CdAl4N4Te (R3m)

This crystal was built from CdAl4P4Se (R3m; itself a constructed crystal) by replacing Se by Te, then replacing P by N.

How was it computed?
r2SCAN: meta-GGA DFT (our DFT code), gave the structure
HSE06: hybrid DFT (our DFT code), relaxed for itself

Computing times, on virtual CPUs of a shared AMD EPYC server
Method | k-points | One run
r2SCAN (our DFT code) | 10×10×10 | 2.1 min on 1 CPU
LAK (VASP) | 10×10×10 | not given
mBEEF (VASP) | 10×10×10 | not given
HSE06 (our DFT code) | 10×10×10 | 67 s on 16 CPUs
One run is the wall time to compute the 10-atom cell from scratch, at fixed geometry with those k-points, plus any analysis of its bands, orbitals and charges, which differs between methods.

An atom moved by 1.3 Å as the cell relaxed, so its bonds may not be those that it was built with. The cell's proportions changed by 28% as it relaxed. HSE06 tends to make a metal's bands too wide and its moments too large, so a GGA is often nearer to measurement. The density of states is a broadened average over interpolated bands, and can be 20% or more from the value at the Fermi level itself.

Where are the atoms?
The crystal is trigonal (R3m). Its primitive cell in JSON:
{"lattice_angstrom": [[-1.5614, 0.0, 2.7045], [-3.1229, 0.0, 0.0], [1.5614, -17.0274, -0.9015]], "species": ["Al", "Al", "Al", "Al", "N", "N", "N", "N", "Te", "Cd"], "fractional": [[0.8171, 0.8171, 0.4514], [0.5819, 0.5819, 0.7457], [0.4347, 0.4347, 0.3041], [0.1995, 0.1995, 0.5985], [0.9254, 0.9254, 0.7762], [0.779, 0.779, 0.3369], [0.5437, 0.5437, 0.631], [0.1613, 0.1613, 0.484], [0.3819, 0.3819, 0.1456], [0.9699, 0.9699, 0.9098]]}

What does the calculation predict?
Property | Method and value
Formation energy (eV/atom) | r2SCAN gives −1.119, HSE06 gives −1.018
Volume per atom (Å³) | r2SCAN gives 14.38, HSE06 gives 14.44
Density of states at E_F (states/eV per atom) | r2SCAN gives 0.13, HSE06 gives 0.11
Highest phonon at Γ (cm⁻¹) | r2SCAN gives 777

It has no band gap in r2SCAN, and the states at the Fermi level are mainly Te p and Cd p. It has none in HSE06 either.

What is known of its stability?
At 0 K, r2SCAN finds no imaginary vibration at the zone centre.